Relaxed surfaces of Ac5OsS4 (I4/m)

Miller indices refer to the conventional cell with roughly a = 9.7 Å, c = 6.1 Å. A slab's termination, or an adsorbate's site, needn't be the most stable one. Unless it was free, the lattice is the bulk crystal's, which may come from another functional.

A (001) slab (15 Ac, 3 Os and 12 S atoms), relaxed in RPBE:
30
Lattice="9.8529 0 0 0 9.8529 0 0 0 22.0233" pbc="T T F"
S 6.845 0.961 7.843
S 0.961 3.008 7.843
S 8.891 6.845 7.843
S 3.008 8.891 7.843
Ac 0 0 7.994
Ac 4.008 2.151 7.971
Ac 7.702 4.008 7.971
Ac 2.151 5.845 7.971
Ac 5.845 7.702 7.971
Os 4.926 4.926 8.142
Os 0 0 11.012
Ac 7.083 0.935 11.012
S 3.991 1.883 11.012
Ac 0.935 2.769 11.012
S 7.97 3.991 11.012
Ac 4.926 4.926 11.012
S 1.883 5.862 11.012
Ac 8.918 7.083 11.012
S 5.862 7.97 11.012
Ac 2.769 8.918 11.012
Os 4.926 4.926 13.882
Ac 0 0 14.029
Ac 4.008 2.151 14.052
Ac 7.702 4.008 14.052
Ac 2.151 5.845 14.052
Ac 5.845 7.702 14.052
S 6.845 0.961 14.181
S 0.961 3.008 14.181
S 8.891 6.845 14.181
S 3.008 8.891 14.181

A (001) slab with N added as an adsorbate (15 Ac, 1 N, 3 Os and 12 S atoms), relaxed in RPBE with the first 20 atoms held:
31
Lattice="9.8529 0 0 0 9.8529 0 0 0 22.0233" pbc="T T F"
S 6.845 0.961 6.593
S 0.961 3.008 6.593
S 8.891 6.845 6.593
S 3.008 8.891 6.593
Ac 0 0 6.744
Ac 4.008 2.151 6.721
Ac 7.702 4.008 6.721
Ac 2.151 5.845 6.721
Ac 5.845 7.702 6.721
Os 4.926 4.926 6.892
Os 0 0 9.762
Ac 7.083 0.935 9.762
S 3.991 1.883 9.762
Ac 0.935 2.769 9.762
S 7.97 3.991 9.762
Ac 4.926 4.926 9.762
S 1.883 5.862 9.762
Ac 8.918 7.083 9.762
S 5.862 7.97 9.762
Ac 2.769 8.918 9.762
Os 4.922 4.923 12.56
Ac 2.099 5.849 12.74
S 6.924 0.808 12.836
Ac 5.835 7.697 12.75
Ac 0.019 9.782 12.788
Ac 4.111 2.01 12.948
Ac 7.84 3.845 12.929
S 8.834 6.816 12.906
S 1.073 2.919 12.99
S 2.976 8.863 13.01
N 5.608 3.743 13.905
